Relaxed surfaces of Bi8TiF6 (P4/nmm)

Miller indices refer to the conventional cell with roughly a = 10.3 Å, c = 7.4 Å. A slab's termination, or an adsorbate's site, needn't be the most stable one. Unless it was free, the lattice is the bulk crystal's, which may come from another functional.

A (101) slab (32 Bi, 24 F and 4 Ti atoms), relaxed in r2SCAN:
60
Lattice="10.0849 0 0 0 12.77 0 0 0 27.7253" pbc="T T F"
Bi 7.564 0.143 7.364
F 7.564 3.76 8.278
F 6.205 6.092 8.591
F 8.922 6.092 8.591
Bi 5.414 11.292 8.839
Bi 9.714 11.292 8.839
Ti 7.564 5.202 9.45
Bi 6.023 1.574 9.69
Bi 9.104 1.574 9.69
Bi 0.944 7.582 9.796
Bi 4.098 7.582 9.796
Bi 7.564 9.65 10.332
F 6.249 4.197 10.471
F 8.879 4.197 10.471
F 7.564 6.466 10.828
F 2.521 0.145 11.009
F 1.172 2.422 11.304
F 3.87 2.422 11.304
Bi 2.521 9.883 11.327
Bi 0.975 5.265 11.829
Bi 4.068 5.265 11.829
Bi 5.99 12.003 11.783
Bi 9.137 12.003 11.783
Ti 2.521 1.508 12.257
Bi 0.306 8.26 12.774
Bi 4.736 8.26 12.774
F 1.188 0.634 13.262
F 3.855 0.634 13.262
F 2.521 2.943 13.472
Bi 7.564 4.626 13.502
Bi 2.521 6.633 14.223
F 7.564 8.316 14.254
F 6.23 10.624 14.463
F 8.897 10.624 14.463
Bi 5.349 2.998 14.951
Bi 9.778 2.998 14.951
Ti 7.564 9.751 15.469
Bi 6.017 5.994 15.897
Bi 9.11 5.994 15.897
Bi 0.947 12.025 15.942
Bi 4.095 12.025 15.942
Bi 7.564 1.375 16.398
F 6.215 8.836 16.421
F 8.912 8.836 16.421
F 7.564 11.113 16.716
F 2.521 4.793 16.897
F 1.206 7.061 17.255
F 3.836 7.061 17.255
Bi 2.521 1.608 17.393
Bi 5.987 3.676 17.929
Bi 9.14 3.676 17.929
Bi 0.981 9.685 18.035
Bi 4.062 9.685 18.035
Ti 2.521 6.057 18.276
Bi 0.371 12.737 18.886
Bi 4.671 12.737 18.886
F 1.163 5.166 19.135
F 3.88 5.166 19.135
F 2.521 7.499 19.447
Bi 2.521 11.115 20.361

A (112) slab (64 Bi, 48 F and 8 Ti atoms), relaxed in r2SCAN:
120
Lattice="14.2622 0 0 0 16.272 0 0 0 31.0954" pbc="T T F"
Bi 1.523 11.811 7.386
Bi 12.739 11.811 7.386
Bi 1.531 9.257 9.103
Bi 12.731 9.257 9.103
F 3.234 14.63 9.139
F 11.028 14.63 9.139
Bi 0 13.9 9.243
Bi 0 5.31 9.322
F 3.288 1.063 9.377
F 10.974 1.063 9.377
Bi 2.222 12.069 10.399
Bi 12.04 12.069 10.399
Bi 2.177 3.412 10.474
Bi 12.085 3.412 10.474
F 1.377 15.847 10.498
F 12.885 15.847 10.498
Ti 3.328 15.868 10.493
Ti 10.934 15.868 10.493
F 5.152 15.87 10.673
F 9.11 15.87 10.673
Bi 5.596 5.232 10.803
Bi 8.666 5.232 10.803
Bi 0 1.562 11.592
Bi 0 10.189 11.645
F 3.201 14.399 11.731
F 11.061 14.399 11.731
Bi 1.555 6.301 11.837
Bi 12.707 6.301 11.837
F 3.135 0.779 11.96
F 11.127 0.779 11.96
F 3.793 8.176 12.371
F 10.47 8.176 12.371
Bi 5.586 2.666 12.52
Bi 8.676 2.666 12.52
Bi 7.131 7.359 12.591
Bi 7.131 15.271 12.617
F 3.656 10.859 12.67
F 10.606 10.859 12.67
Bi 1.548 3.682 13.506
Bi 12.715 3.682 13.506
Bi 4.948 5.537 13.832
Bi 9.315 5.537 13.832
F 1.81 9.287 13.759
F 12.452 9.287 13.759
Ti 3.692 9.376 13.801
Ti 10.57 9.376 13.801
Bi 4.933 13.38 13.795
Bi 9.329 13.38 13.795
F 5.58 9.375 13.855
F 8.682 9.375 13.855
Bi 1.554 15.412 14.216
Bi 12.708 15.412 14.216
Bi 7.131 11.518 14.932
F 3.694 7.869 14.973
F 10.568 7.869 14.973
Bi 7.131 3.662 15.067
Bi 5.573 16.105 15.245
Bi 8.69 16.105 15.245
F 3.672 10.498 15.281
F 10.59 10.498 15.281
F 3.459 2.109 15.814
F 10.803 2.109 15.814
Bi 1.558 12.774 15.85
Bi 12.704 12.774 15.85
Bi 0 8.944 16.028
F 3.437 4.738 16.123
F 10.825 4.738 16.123
Bi 0 1.089 16.163
Bi 5.577 13.467 16.879
Bi 8.685 13.467 16.879
F 1.551 3.232 17.241
F 12.711 3.232 17.241
Ti 3.439 3.231 17.294
Ti 10.823 3.231 17.294
F 5.321 3.32 17.336
F 8.941 3.32 17.336
Bi 2.184 7.07 17.264
Bi 12.079 7.07 17.264
Bi 2.198 15.499 17.3
Bi 12.064 15.499 17.3
Bi 5.583 8.925 17.59
Bi 8.679 8.925 17.59
F 3.475 1.748 18.425
F 10.787 1.748 18.425
Bi 0 5.248 18.505
Bi 0 13.608 18.479
Bi 1.545 9.941 18.575
Bi 12.717 9.941 18.575
F 3.339 4.431 18.725
F 10.924 4.431 18.725
F 3.996 11.828 19.135
F 10.267 11.828 19.135
Bi 5.576 6.306 19.259
Bi 8.686 6.306 19.259
F 3.93 14.48 19.365
F 10.332 14.48 19.365
Bi 7.131 2.418 19.451
Bi 7.131 11.045 19.504
Bi 1.535 7.375 20.293
Bi 12.727 7.375 20.293
F 1.979 13.009 20.423
F 12.283 13.009 20.423
Bi 4.954 9.195 20.621
Bi 9.308 9.195 20.621
Ti 3.803 13.011 20.603
F 5.754 13.032 20.597
F 8.508 13.032 20.597
Ti 10.459 13.011 20.603
Bi 4.909 0.538 20.696
Bi 9.353 0.538 20.696
F 3.843 11.544 21.719
F 10.419 11.544 21.719
Bi 7.131 7.297 21.774
Bi 7.131 14.979 21.852
Bi 5.6 3.35 21.993
Bi 8.662 3.35 21.993
F 3.897 14.249 21.956
F 10.365 14.249 21.956
Bi 5.608 0.796 23.709
Bi 8.655 0.796 23.709
